Relaxed structures from a DFT study of the gas-phase ligand exchange RuOF4 + AlH3 → RuH(O)F3 + AlH2F

They can include metastable forms and fragments. Learned potentials proposed many of the starting structures.

A free molecule (3 F, 1 H, 1 O and 1 Ru atoms, singlet), relaxed in ωB97X-D3(BJ):
6
pbc="F F F"
Ru 0.179 -0.03 0.039
F 0.063 1.227 -1.32
F -0.639 1.312 0.993
F -0.869 -1.09 1.143
H -0.432 -0.954 -1.061
O 1.698 -0.464 0.205

The products' complex (1 Al, 4 F, 3 H, 1 O and 1 Ru atoms, singlet), relaxed in ωB97X-D3(BJ):
10
pbc="F F F"
Ru -0.339 0.082 1.23
F 0.164 1.297 -0.336
F -1.968 -0.064 0.376
F -0.879 -1.348 2.248
F 0.046 -1.129 -0.534
O -0.002 1.211 2.295
Al 0.482 0.135 -1.721
H -0.603 0.321 -2.844
H 2.047 0.107 -1.933
H 1.053 -0.612 1.218

The reactants' complex (1 Al, 4 F, 3 H, 1 O and 1 Ru atoms, singlet), relaxed in ωB97X-D3(BJ):
10
pbc="F F F"
Ru 0.77 0.469 -1.022
F 1.798 -0.787 -1.821
F 1.177 1.271 0.547
F 0.266 -0.998 0.102
F 1.999 1.648 -1.694
O -0.539 0.819 -1.827
Al -1.236 -0.658 1.364
H -1.508 0.787 0.71
H -0.548 -0.717 2.79
H -2.179 -1.834 0.851
